Relaxed structures from a DFT study of an O vacancy holding one H in amorphous In-Ga oxide (In:Ga = 1:1)

They can include metastable forms and reference structures, such as a clean host or a free molecule. Learned potentials proposed many of the starting structures, and made any amorphous part.

A periodic cell (Ga36HIn36O107, charge +1), relaxed in r2SCAN:
180
Lattice="13.3057 0 0 0 13.3057 0 0 0 13.3057" pbc="T T T"
O 2.405 2.743 0.112
In 8.715 6.244 0.051
O 11.612 10.794 0.101
In 11.204 12.868 0.075
O 10.187 7.738 0.312
O 2.159 5.873 0.373
O 5.279 2.643 0.478
In 0.591 1.656 0.604
O 8.02 4.243 0.73
In 5.949 8.29 0.742
O 6.648 6.298 0.805
Ga 11.861 4.075 0.941
O 6.018 10.373 0.934
In 2.851 7.636 1.044
Ga 9.187 2.875 1.076
Ga 7.907 0.039 1.245
O 12.601 5.697 1.325
Ga 2.275 11.011 1.309
O 9.485 12.472 1.327
Ga 3.68 2.839 1.472
O 12.129 0.643 1.587
In 12.932 9.642 1.566
O 1.831 9.26 1.687
O 9.299 9.666 1.779
O 8.074 1.724 1.912
O 0.049 3.24 1.991
In 1.211 5.058 1.99
O 0.583 11.417 2.01
O 10.539 3.572 2.055
O 4.529 7.879 2.297
O 6.483 13.027 2.314
O 1.321 0.755 2.424
O 9.192 6.299 2.392
Ga 9.881 8.033 2.462
O 3.498 11.824 2.462
O 4.098 1.439 2.612
In 7.165 5.321 2.638
O 11.778 8.231 2.623
O 2.891 4.006 2.659
Ga 9.73 11.217 2.662
Ga 12.889 12.721 2.727
In 6.152 1.863 2.814
In 5.575 11.227 2.862
O 5.585 3.944 2.97
Ga 2.912 0.161 3.182
O 11.465 11.426 3.27
O 1.069 6.692 3.388
In 13.29 2.055 3.733
O 6.238 9.357 3.681
O 8.265 3.912 3.822
In 10.133 4.756 3.828
Ga 12.61 7.108 3.832
O 8.362 11.319 3.896
Ga 4.105 4.42 3.993
Ga 5.08 7.793 4.067
O 12.016 5.423 4.175
O 6.546 6.615 4.254
O 9.275 8.479 4.251
O 3.761 6.191 4.443
O 12.892 0.067 4.466
Ga 7.808 9.629 4.567
O 6.888 1.564 4.759
O 11.601 2.893 4.785
O 5.84 12.102 4.833
O 2.661 0.258 4.999
Ga 2.09 6.724 4.956
In 7.775 13.024 4.99
O 1.106 3.112 5.092
Ga 11.473 11.988 5.112
O 10.093 13.296 5.178
Ga 7.722 3.071 5.393
O 12.081 7.934 5.438
O 4.07 3.356 5.476
O 1.551 8.438 5.558
Ga 10.686 1.647 5.729
O 9.133 5.745 5.651
O 4.447 8.448 5.726
Ga 10.425 8.672 5.706
In 12.94 4.397 5.847
Ga 7.319 6.028 5.806
O 10.448 10.506 5.784
O 2.965 11.181 6.085
In 2.58 2.082 6.214
O 6.677 4.336 6.226
Ga 2.942 9.405 6.211
O 1.029 5.951 6.258
In 1.264 12.453 6.321
In 4.572 12.463 6.342
O 9.18 2.537 6.355
O 7.803 9.779 6.39
O 12.71 11.62 6.425
In 0.128 7.777 7.065
O 8.08 12.992 7.098
O 11.533 5.333 7.151
O 1.097 0.993 7.347
In 4.878 4.068 7.262
Ga 9.839 5.977 7.346
O 9.705 7.875 7.29
In 9.229 11.267 7.253
O 3.951 0.8 7.36
O 6.806 6.941 7.367
O 11.322 1.551 7.504
O 3.758 5.789 7.635
In 4.659 7.595 7.727
Ga 7.642 8.73 7.929
O 0.179 3.767 7.987
O 2.858 8.807 8.008
Ga 13.039 1.931 8.136
O 3.128 3.135 8.199
O 1.118 11.161 8.208
O 5.681 11.942 8.187
In 9.306 1.581 8.285
O 7.224 1.93 8.279
H 8.716 5.156 8.306
O 12.247 9.091 8.258
Ga 12.539 11.001 8.262
O 5.833 9.121 8.434
O 10.866 11.797 8.542
Ga 6.832 0.047 8.605
In 2.125 4.938 8.703
Ga 12.29 5.184 8.823
O 0.456 6.417 8.875
O 8.816 10.052 8.895
O 5.845 4.253 9.161
Ga 2.073 9.986 9.206
In 3.435 1.262 9.316
In 10.384 8.431 9.277
In 7.153 5.864 9.422
Ga 5.263 10.59 9.352
O 10.715 6.256 9.467
O 8.147 7.766 9.622
Ga 6.288 2.584 9.732
O 8.402 13.258 9.719
O 5.552 0.822 9.872
O 12.995 1.337 9.866
O 3.542 10.751 10.07
O 9.736 2.581 10.177
O 12.008 4.032 10.289
O 2.794 6.563 10.303
In 9.77 11.552 10.316
O 12.92 11.598 10.346
O 5.706 7.088 10.448
O 1.046 9.043 10.448
Ga 1.113 7.23 10.508
O 2.288 13.254 10.561
O 1.704 4.033 10.743
Ga 0.443 13.177 10.717
In 9.978 4.688 10.809
Ga 6.942 8.446 10.909
O 6.216 10.151 10.868
O 10.794 9.536 11.013
O 3.994 2.346 11.057
In 11.568 1.916 11.296
O 8.012 5.307 11.362
O 10.5 13.268 11.448
In 8.63 1.149 11.504
O 6.943 2.575 11.473
Ga 0.098 4.424 11.482
O 13.25 6.249 11.543
Ga 4.208 6.666 11.473
Ga 3.173 11.89 11.538
In 12.824 10.051 11.667
Ga 3.089 3.676 11.917
O 8.628 11.151 12.042
O 4.485 4.921 12.094
In 5.34 1.169 12.2
O 4.756 12.487 12.222
O 13.08 0.48 12.367
In 6.574 11.373 12.515
O 7.677 8.335 12.6
O 12.711 3.235 12.734
O 7.237 0.143 12.802
In 6.371 4.277 12.753
O 10.612 5.173 12.758
O 4.251 7.956 12.773
O 2.046 11.303 12.816
O 9.959 2.03 12.931
In 9.632 9.633 12.958
In 12.005 6.893 13.096
O 13.167 8.588 13.079

A periodic cell (Ga36HIn36O107, charge +1), relaxed in HSE06:
180
Lattice="13.3057 0 0 0 13.3057 0 0 0 13.3057" pbc="T T T"
In 8.671 6.3 0.006
O 2.409 2.736 0.128
O 11.617 10.787 0.085
In 11.231 12.846 0.069
O 5.273 2.652 0.435
O 2.204 5.88 0.418
O 10.171 7.768 0.373
In 0.624 1.621 0.616
O 7.989 4.296 0.7
In 5.953 8.323 0.742
O 6.663 6.368 0.841
O 6.042 10.392 0.928
Ga 9.171 2.939 1.03
In 2.89 7.643 1.046
Ga 11.961 3.971 1.081
Ga 7.922 0.075 1.229
O 12.627 5.642 1.287
Ga 2.277 11.016 1.331
O 9.502 12.514 1.328
Ga 3.705 2.834 1.47
In 12.952 9.602 1.534
O 12.164 0.609 1.569
O 1.832 9.251 1.629
O 8.047 1.778 1.845
O 9.295 9.709 1.78
O 0.112 3.199 2.047
O 10.507 3.61 2.05
In 1.245 5.065 2.004
O 0.572 11.372 2.032
O 4.536 7.924 2.306
O 6.527 13.037 2.325
O 1.357 0.732 2.418
O 9.17 6.337 2.416
Ga 9.885 8.066 2.437
O 3.514 11.812 2.482
O 4.135 1.427 2.595
In 7.133 5.347 2.626
O 11.79 8.228 2.624
O 2.903 3.986 2.66
Ga 9.717 11.254 2.663
Ga 12.877 12.686 2.73
In 6.175 1.87 2.826
In 5.596 11.253 2.864
O 5.579 3.941 2.965
Ga 2.947 0.159 3.189
O 11.441 11.447 3.286
O 1.045 6.675 3.401
O 6.232 9.396 3.706
In 0.098 1.996 3.795
O 8.249 3.961 3.817
In 10.071 4.874 3.789
Ga 12.592 7.094 3.843
O 8.366 11.341 3.917
Ga 4.101 4.41 4.001
Ga 5.08 7.819 4.07
O 11.974 5.411 4.169
O 9.279 8.506 4.237
O 6.524 6.623 4.259
O 3.735 6.179 4.441
O 12.94 0.022 4.461
Ga 7.817 9.646 4.569
O 6.95 1.58 4.738
O 11.715 2.817 4.815
O 5.821 12.151 4.839
O 2.645 0.279 4.992
Ga 2.072 6.715 4.964
In 7.769 13.027 5.011
O 1.161 3.138 5.109
Ga 11.47 11.982 5.124
O 10.111 13.297 5.198
Ga 7.748 3.098 5.388
O 12.059 7.919 5.439
O 4.08 3.352 5.49
O 1.537 8.419 5.592
Ga 10.709 1.644 5.734
O 9.116 5.761 5.669
O 4.412 8.45 5.718
Ga 10.411 8.673 5.703
In 12.928 4.37 5.832
Ga 7.305 6.032 5.807
O 10.454 10.502 5.806
O 2.948 11.189 6.075
In 2.591 2.078 6.238
O 6.671 4.338 6.221
O 0.976 5.949 6.235
Ga 2.914 9.414 6.221
O 9.207 2.552 6.341
In 1.256 12.462 6.311
O 7.813 9.769 6.392
O 12.715 11.617 6.429
In 4.566 12.438 6.368
O 11.522 5.277 7.149
In 0.095 7.744 7.06
O 8.077 12.952 7.096
O 1.064 0.995 7.314
In 4.864 4.098 7.253
O 9.711 7.874 7.285
In 9.237 11.252 7.266
O 3.898 0.756 7.373
Ga 9.85 5.977 7.359
O 6.777 6.946 7.36
O 11.311 1.539 7.523
O 3.745 5.797 7.669
In 4.645 7.607 7.706
Ga 7.625 8.735 7.931
O 0.178 3.746 8
O 2.885 8.836 8.016
Ga 13.029 1.918 8.148
O 3.137 3.132 8.21
Ga 12.543 10.971 8.244
O 1.11 11.138 8.209
O 5.673 11.943 8.206
In 9.325 1.62 8.283
O 7.261 1.908 8.26
H 8.687 5.148 8.309
O 12.249 9.062 8.258
O 5.82 9.123 8.432
Ga 6.857 0.031 8.604
O 10.874 11.748 8.564
In 2.134 4.915 8.755
Ga 12.297 5.143 8.813
O 0.457 6.383 8.882
O 8.81 10.047 8.897
O 5.854 4.233 9.127
Ga 2.066 9.981 9.223
In 3.45 1.257 9.323
In 10.368 8.428 9.262
In 7.122 5.87 9.398
O 10.692 6.242 9.411
Ga 5.25 10.582 9.362
O 8.129 7.762 9.603
Ga 6.322 2.579 9.693
O 8.418 13.258 9.72
O 5.561 0.846 9.834
O 12.97 1.325 9.877
O 3.534 10.748 10.086
O 9.736 2.595 10.163
O 11.997 4.039 10.315
O 2.779 6.543 10.332
In 9.768 11.555 10.321
O 5.693 7.092 10.437
O 1.039 9.02 10.45
O 12.944 11.584 10.377
Ga 1.097 7.208 10.516
O 2.286 13.252 10.549
Ga 0.442 13.176 10.727
O 1.692 4.027 10.782
In 9.934 4.707 10.762
Ga 6.936 8.44 10.895
O 6.218 10.147 10.869
O 10.775 9.512 11.003
O 3.975 2.314 11.07
In 11.564 1.934 11.312
O 7.943 5.286 11.315
O 6.948 2.554 11.442
In 8.642 1.151 11.494
Ga 0.079 4.422 11.514
Ga 4.212 6.658 11.474
Ga 3.184 11.909 11.541
O 10.5 13.277 11.47
O 13.249 6.24 11.57
In 12.787 10.01 11.639
Ga 3.094 3.654 11.928
O 8.635 11.136 12.036
O 4.492 4.908 12.079
In 5.358 1.173 12.179
O 4.79 12.499 12.175
O 13.089 0.502 12.368
In 6.587 11.377 12.502
O 10.498 5.311 12.648
O 7.687 8.324 12.575
In 6.381 4.253 12.695
O 7.253 0.139 12.787
O 12.69 3.238 12.776
O 4.273 7.946 12.777
O 9.939 2.093 12.892
O 2.094 11.365 12.857
In 9.645 9.642 12.967
In 11.949 6.849 13.1
O 13.095 8.557 13.057

A periodic cell (Ga36HIn36O107, charge -1), relaxed in r2SCAN:
180
Lattice="13.3057 0 0 0 13.3057 0 0 0 13.3057" pbc="T T T"
O 2.418 2.663 0.039
In 8.732 6.183 0.085
O 11.599 10.805 0.114
In 10.925 12.869 0.085
O 10.228 7.666 0.32
O 2.21 5.789 0.44
O 5.257 2.704 0.521
In 0.563 1.591 0.565
O 8.032 4.154 0.738
In 5.967 8.29 0.738
O 6.632 6.254 0.829
Ga 11.822 4.049 0.856
O 5.994 10.387 0.891
In 2.874 7.57 1.045
Ga 9.126 2.728 1.153
O 12.583 5.657 1.31
Ga 2.266 10.964 1.322
Ga 7.895 0.05 1.361
Ga 3.625 2.821 1.446
O 12.103 0.566 1.466
In 12.909 9.617 1.527
O 9.411 12.399 1.487
O 1.814 9.201 1.598
O 9.3 9.6 1.823
O 0.005 3.187 1.951
O 10.537 3.499 2.009
In 1.165 4.997 2.008
O 8.005 1.698 2.144
O 0.589 11.34 2.076
O 4.526 7.912 2.299
O 1.266 0.697 2.351
O 9.191 6.257 2.381
O 4.049 1.364 2.512
Ga 9.892 7.975 2.489
O 3.485 11.78 2.465
O 6.479 12.987 2.462
In 7.148 5.265 2.628
O 11.783 8.213 2.627
Ga 12.853 12.694 2.65
O 2.868 3.953 2.662
Ga 9.729 11.129 2.759
In 6.054 1.805 2.918
In 5.54 11.185 2.873
O 5.575 3.899 3.049
Ga 2.84 0.119 3.142
O 11.458 11.405 3.316
O 1.064 6.662 3.365
In 13.163 2.073 3.734
O 6.243 9.338 3.691
O 8.263 3.874 3.772
In 10.153 4.667 3.785
Ga 12.623 7.104 3.832
Ga 4.068 4.373 4.006
O 8.362 11.292 3.985
Ga 5.081 7.771 4.061
O 11.99 5.436 4.189
O 6.541 6.607 4.21
O 12.745 0.128 4.339
O 9.323 8.509 4.268
O 3.751 6.149 4.421
Ga 7.805 9.597 4.597
O 2.5 0.315 4.899
O 6.789 1.555 4.875
O 11.486 2.905 4.862
O 1.063 3.254 4.925
Ga 2.088 6.71 4.924
O 5.763 12.072 4.892
In 7.683 12.997 5.012
Ga 11.528 12.105 5.141
Ga 7.67 3.095 5.327
O 10.052 0.009 5.393
O 12.146 7.96 5.429
O 4.036 3.269 5.469
O 9.099 5.799 5.464
O 1.581 8.441 5.476
O 4.461 8.373 5.738
Ga 10.527 8.78 5.668
Ga 7.288 6.051 5.785
O 10.529 10.587 5.803
Ga 10.565 1.697 5.931
In 12.917 4.433 5.862
O 3.028 11.128 5.981
In 2.428 2.091 6.106
O 6.621 4.358 6.163
Ga 2.969 9.372 6.178
O 1.044 5.981 6.254
O 9.059 2.673 6.408
O 7.804 9.783 6.401
O 12.779 11.788 6.476
In 4.648 12.308 6.54
In 1.439 12.503 6.498
O 0.768 1.162 7.004
Ga 9.856 6.123 7.086
In 0.216 7.842 7.064
O 7.842 12.82 7.104
O 11.514 5.401 7.182
O 9.801 7.975 7.216
In 9.255 11.318 7.238
In 4.872 3.975 7.263
O 6.788 6.985 7.325
O 3.259 0.29 7.371
O 11.252 1.925 7.659
O 3.79 5.713 7.662
In 4.651 7.548 7.768
O 0.247 3.882 7.94
Ga 7.603 8.758 7.938
O 2.795 8.736 7.97
Ga 13.026 2.081 8.143
O 3.115 3.034 8.11
H 8.74 5.587 8.068
O 12.303 9.148 8.216
O 1.177 11.126 8.204
Ga 12.553 11.059 8.252
O 5.787 9.138 8.413
O 5.546 11.99 8.435
In 9.568 2.963 8.514
In 2.098 4.896 8.638
O 10.833 11.755 8.589
Ga 6.983 13.294 8.688
O 5.555 1.31 8.781
Ga 12.265 5.36 8.875
O 0.499 6.486 8.861
O 8.809 10.027 8.857
O 6.085 4.212 9.011
O 8.035 1.664 9.111
In 3.487 1.194 9.222
In 10.439 8.469 9.228
Ga 2.071 9.926 9.221
In 7.269 5.849 9.422
Ga 5.277 10.531 9.475
O 8.153 7.763 9.609
Ga 6.523 2.589 9.675
O 10.909 6.459 9.699
O 13.159 1.326 9.802
O 12.12 4.061 10.196
O 3.537 10.579 10.159
O 2.823 6.553 10.271
In 9.636 11.46 10.338
O 12.979 11.57 10.277
O 7.769 12.649 10.257
O 5.715 7.028 10.397
Ga 1.146 7.215 10.518
O 1.028 9.024 10.473
O 2.358 13.165 10.49
O 9.945 2.563 10.742
O 1.79 3.937 10.669
Ga 0.536 13.126 10.656
In 10.018 4.716 10.789
O 4.082 2.123 11.024
Ga 6.966 8.334 10.958
O 10.756 9.551 11.003
O 6.232 10.016 10.953
In 11.709 1.728 11.273
O 10.495 13.162 11.342
In 8.599 1.027 11.402
Ga 0.173 4.331 11.415
O 7.958 5.323 11.446
Ga 4.229 6.586 11.442
O 6.848 2.471 11.498
Ga 3.217 11.851 11.519
O 0.1 6.16 11.603
In 12.755 10.071 11.637
Ga 3.165 3.509 11.819
O 4.868 12.506 11.944
O 4.504 4.812 11.976
O 8.725 11.131 12.24
O 13.144 0.423 12.283
In 5.362 1.159 12.404
In 6.67 11.405 12.448
O 7.71 8.25 12.64
O 12.725 3.176 12.686
In 6.405 4.268 12.719
O 10.642 5.109 12.77
O 4.287 7.847 12.773
O 2.12 11.374 12.856
O 7.182 0.139 12.961
In 12.033 6.827 13.03
O 13.102 8.58 13.025
In 9.686 9.555 13.014
O 9.726 1.513 13.229

A periodic cell (Ga36HIn36O107, charge -1), relaxed in HSE06:
180
Lattice="13.3057 0 0 0 13.3057 0 0 0 13.3057" pbc="T T T"
O 9.553 1.408 0.027
O 2.413 2.674 0.055
In 8.718 6.177 0.076
O 11.586 10.793 0.106
In 10.87 12.837 0.114
O 10.209 7.654 0.292
O 5.235 2.687 0.485
O 2.208 5.821 0.46
In 0.565 1.595 0.562
O 8.008 4.158 0.737
In 5.965 8.278 0.733
Ga 11.812 4.044 0.838
O 6.647 6.265 0.852
O 5.992 10.365 0.907
In 2.886 7.586 1.055
Ga 9.083 2.736 1.192
Ga 7.91 0.114 1.322
O 12.583 5.643 1.276
Ga 2.255 10.979 1.326
O 12.107 0.535 1.409
Ga 3.635 2.821 1.45
In 12.91 9.605 1.498
O 9.365 12.372 1.494
O 1.807 9.21 1.559
O 9.311 9.596 1.822
O -0.001 3.185 1.95
O 10.521 3.51 1.989
In 1.16 5 1.988
O 0.566 11.325 2.074
O 7.968 1.718 2.2
O 1.253 0.687 2.335
O 4.532 7.921 2.301
O 9.194 6.266 2.383
O 6.462 12.997 2.396
O 4.033 1.377 2.542
Ga 9.889 7.98 2.495
O 3.476 11.783 2.478
O 2.865 3.966 2.648
In 7.125 5.258 2.63
O 11.782 8.213 2.607
Ga 12.838 12.695 2.634
Ga 9.708 11.126 2.771
In 5.553 11.214 2.87
In 6.031 1.764 2.971
O 5.565 3.876 3.05
Ga 2.821 0.121 3.142
O 1.047 6.662 3.35
O 11.431 11.432 3.325
In 13.166 2.085 3.737
O 6.226 9.375 3.724
O 8.265 3.906 3.78
In 10.144 4.702 3.761
Ga 12.614 7.111 3.824
Ga 4.058 4.378 3.998
O 8.359 11.304 4.01
Ga 5.085 7.787 4.058
O 11.969 5.453 4.19
O 6.531 6.609 4.206
O 12.718 0.153 4.305
O 9.319 8.537 4.268
O 3.734 6.151 4.418
Ga 7.796 9.615 4.616
O 2.459 0.324 4.893
O 6.824 1.556 4.898
O 11.496 2.921 4.859
O 1.049 3.242 4.944
Ga 2.074 6.724 4.903
O 5.784 12.128 4.89
Ga 11.52 12.133 5.14
In 7.723 13.009 5.052
Ga 7.683 3.113 5.332
O 10.054 0.048 5.385
O 12.139 7.985 5.406
O 4.018 3.295 5.478
O 9.094 5.812 5.471
O 1.577 8.448 5.484
O 4.442 8.377 5.727
Ga 10.523 8.797 5.667
Ga 7.287 6.056 5.78
O 10.535 10.604 5.821
Ga 10.565 1.732 5.931
In 12.91 4.441 5.857
O 3.045 11.139 5.996
In 2.438 2.091 6.102
O 6.607 4.366 6.145
O 1.004 6.005 6.211
Ga 2.959 9.383 6.181
O 9.068 2.707 6.419
O 7.816 9.768 6.42
O 12.784 11.825 6.47
In 4.675 12.294 6.547
In 1.457 12.51 6.506
O 0.815 1.159 7.035
In 0.192 7.83 7.038
Ga 9.857 6.125 7.089
O 7.883 12.796 7.124
O 11.518 5.406 7.186
O 9.828 7.974 7.215
O 3.312 0.306 7.349
In 4.867 4.013 7.255
O 6.773 6.991 7.31
In 9.267 11.283 7.272
O 11.266 1.95 7.65
O 3.782 5.723 7.696
In 4.647 7.556 7.732
O 0.274 3.884 7.925
Ga 7.596 8.744 7.954
O 2.821 8.754 7.968
Ga 13.041 2.091 8.127
O 3.151 3.039 8.121
H 8.718 5.606 8.067
O 12.315 9.142 8.197
O 1.178 11.111 8.183
Ga 12.562 11.053 8.229
O 5.786 9.116 8.436
O 5.583 11.964 8.421
In 9.592 2.99 8.527
O 10.845 11.722 8.611
In 2.106 4.875 8.674
Ga 7.02 13.281 8.697
O 5.595 1.271 8.835
Ga 12.263 5.377 8.879
O 0.512 6.477 8.85
O 8.822 10 8.874
O 6.118 4.198 8.983
O 8.076 1.673 9.109
In 3.522 1.193 9.206
In 10.453 8.467 9.221
Ga 2.07 9.921 9.218
In 7.256 5.847 9.447
Ga 5.276 10.523 9.478
O 8.131 7.75 9.61
Ga 6.566 2.586 9.659
O 10.915 6.473 9.7
O 13.159 1.296 9.765
O 12.136 4.063 10.178
O 3.536 10.577 10.152
O 7.836 12.657 10.242
O 2.813 6.534 10.3
O 13.024 11.562 10.282
O 5.717 7.011 10.428
In 9.649 11.449 10.356
O 2.392 13.15 10.445
Ga 1.14 7.207 10.511
O 1.025 9.014 10.462
Ga 0.578 13.123 10.636
O 1.79 3.934 10.689
In 10.017 4.68 10.77
O 9.982 2.527 10.851
O 4.061 2.098 11.031
Ga 6.954 8.336 10.96
O 10.759 9.551 10.992
O 6.232 10.023 10.957
In 11.752 1.681 11.247
In 8.608 1.016 11.415
Ga 0.163 4.33 11.415
O 10.513 13.145 11.386
O 6.847 2.46 11.485
O 7.948 5.304 11.452
Ga 4.225 6.571 11.457
Ga 3.229 11.851 11.512
O 0.089 6.157 11.597
In 12.742 10.067 11.619
Ga 3.168 3.489 11.83
O 4.877 12.493 11.937
O 4.507 4.796 11.984
O 13.22 0.465 12.248
O 8.711 11.099 12.234
In 5.363 1.143 12.379
In 6.659 11.38 12.483
O 7.692 8.243 12.639
O 12.713 3.174 12.681
In 6.405 4.236 12.705
O 10.625 5.112 12.745
O 4.29 7.831 12.785
O 7.154 0.113 12.937
O 2.149 11.404 12.866
In 12.013 6.819 13.013
O 13.063 8.578 13.002
In 9.686 9.547 13.018

A periodic cell (Ga36HIn36O107, charge +1), relaxed in r2SCAN:
180
Lattice="13.3057 0 0 0 13.3057 0 0 0 13.3057" pbc="T T T"
In 8.762 6.204 0.108
O 11.586 10.8 0.097
In 11.122 12.893 0.081
O 10.222 7.707 0.252
O 5.316 2.682 0.546
O 2.184 5.803 0.452
In 0.61 1.624 0.6
In 5.955 8.266 0.711
O 8.064 4.164 0.775
O 6.663 6.245 0.803
Ga 11.853 4.076 0.905
O 5.983 10.375 0.886
In 2.869 7.587 1.035
Ga 9.204 2.777 1.185
Ga 2.29 10.974 1.305
O 9.462 12.39 1.349
Ga 7.912 13.294 1.327
Ga 3.641 2.823 1.433
O 12.593 5.69 1.374
O 12.125 0.632 1.562
O 1.84 9.224 1.642
In 12.912 9.637 1.567
O 9.293 9.622 1.765
O 8.062 1.659 2.037
O 0.038 3.212 1.964
O 0.593 11.384 1.988
O 10.591 3.512 2.092
In 1.191 5.032 2.059
O 4.55 7.879 2.28
O 1.296 0.706 2.399
O 9.194 6.281 2.38
O 6.492 12.972 2.407
O 4.081 1.364 2.486
Ga 9.885 8.011 2.473
O 3.495 11.791 2.464
In 7.161 5.285 2.647
O 11.774 8.205 2.602
O 2.878 3.936 2.654
Ga 9.756 11.152 2.684
Ga 12.927 12.722 2.685
In 6.096 1.843 2.809
In 5.525 11.168 2.854
O 5.589 3.918 3.024
Ga 2.885 0.138 3.158
O 11.482 11.398 3.269
O 1.071 6.653 3.447
In 13.057 2.091 3.711
O 6.242 9.334 3.674
O 8.257 3.853 3.81
In 10.133 4.704 3.818
Ga 12.61 7.09 3.814
O 8.376 11.3 3.907
Ga 4.08 4.367 3.996
Ga 5.074 7.76 4.059
O 11.99 5.422 4.213
O 6.551 6.599 4.238
O 9.298 8.513 4.245
O 12.77 0.127 4.381
O 3.756 6.143 4.4
Ga 7.799 9.618 4.575
O 6.758 1.54 4.779
O 11.424 2.915 4.913
O 1.004 3.203 4.925
O 5.761 12.031 4.856
In 7.664 12.995 4.903
O 2.694 0.269 4.962
Ga 2.114 6.661 5.012
Ga 11.533 12.044 5.101
Ga 7.62 3.054 5.348
O 12.097 7.975 5.384
O 10.07 13.26 5.355
O 4.011 3.275 5.467
O 9.112 5.752 5.519
O 1.551 8.351 5.622
O 4.452 8.381 5.726
Ga 10.471 8.76 5.677
Ga 7.292 6.006 5.8
O 10.504 10.57 5.806
Ga 10.54 1.643 5.9
In 12.895 4.411 5.884
O 2.938 11.103 6.028
In 2.387 2.098 6.098
O 6.611 4.323 6.217
Ga 2.947 9.339 6.22
O 1.08 5.865 6.318
O 7.822 9.806 6.388
O 12.834 11.614 6.352
In 4.501 12.414 6.351
O 8.932 2.425 6.454
In 1.398 12.493 6.542
O 0.716 1.134 7.007
O 7.829 12.891 7.001
Ga 9.881 6.08 7.136
In 0.06 7.675 7.051
O 11.666 5.677 7.183
O 9.724 7.949 7.234
In 9.23 11.354 7.218
In 4.799 4.038 7.261
O 3.244 0.315 7.434
O 6.837 6.918 7.366
O 3.687 5.803 7.495
O 11.169 1.838 7.668
In 4.687 7.554 7.769
Ga 7.679 8.749 7.922
O 0.112 3.839 7.976
O 2.924 8.822 8.038
O 3.013 3.054 8.068
Ga 12.529 10.95 8.114
Ga 12.956 2.023 8.166
H 9.026 5.375 8.223
O 12.237 9.071 8.216
O 1.093 11.183 8.318
O 5.854 9.151 8.372
O 5.49 12.067 8.404
Ga 6.803 0.05 8.458
In 9.271 2.166 8.534
O 10.914 11.837 8.469
In 2.073 4.942 8.572
O 5.707 1.558 8.654
Ga 12.268 5.313 8.914
O 0.489 6.456 8.912
O 8.865 10.103 8.88
O 7.966 3.677 9.109
In 3.491 1.274 9.216
O 5.494 4.449 9.225
Ga 2.076 9.951 9.228
In 10.388 8.391 9.271
In 7.208 5.758 9.364
Ga 5.245 10.534 9.391
O 8.234 0.507 9.554
O 8.181 7.741 9.583
Ga 6.374 2.917 9.736
O 13.069 1.318 9.842
O 10.861 6.354 9.768
O 3.536 10.677 10.121
O 12.076 4.056 10.283
O 2.851 6.533 10.26
In 10.02 11.463 10.316
O 5.754 7.053 10.403
O 12.822 11.612 10.425
O 9.916 2.608 10.532
Ga 1.187 7.209 10.537
O 1.057 9.019 10.475
O 2.313 13.262 10.537
O 1.788 3.943 10.658
Ga 0.476 13.133 10.7
In 9.994 4.715 10.877
Ga 6.988 8.375 10.904
O 6.238 10.073 10.867
O 4.178 2.188 10.96
O 10.827 9.515 10.999
In 11.688 1.863 11.339
Ga 0.2 4.371 11.447
Ga 4.265 6.582 11.421
O 10.463 13.244 11.388
O 6.871 2.496 11.497
O 8.027 5.366 11.471
Ga 3.227 11.925 11.493
In 8.652 1.151 11.576
O 0.099 6.19 11.624
In 12.842 10.029 11.682
Ga 3.188 3.54 11.785
O 4.917 12.549 11.888
O 8.682 11.148 11.956
O 4.518 4.828 12.062
O 13.087 0.461 12.35
In 5.39 1.183 12.394
In 6.64 11.33 12.47
O 7.683 8.347 12.618
O 12.776 3.216 12.722
In 6.429 4.308 12.779
O 10.667 5.085 12.845
O 4.278 7.849 12.754
O 2.168 11.385 12.837
O 7.257 0.109 12.877
In 9.644 9.618 12.95
O 9.964 1.766 13.147
In 12.054 6.849 13.084
O 13.165 8.577 13.089
O 2.482 2.625 13.299
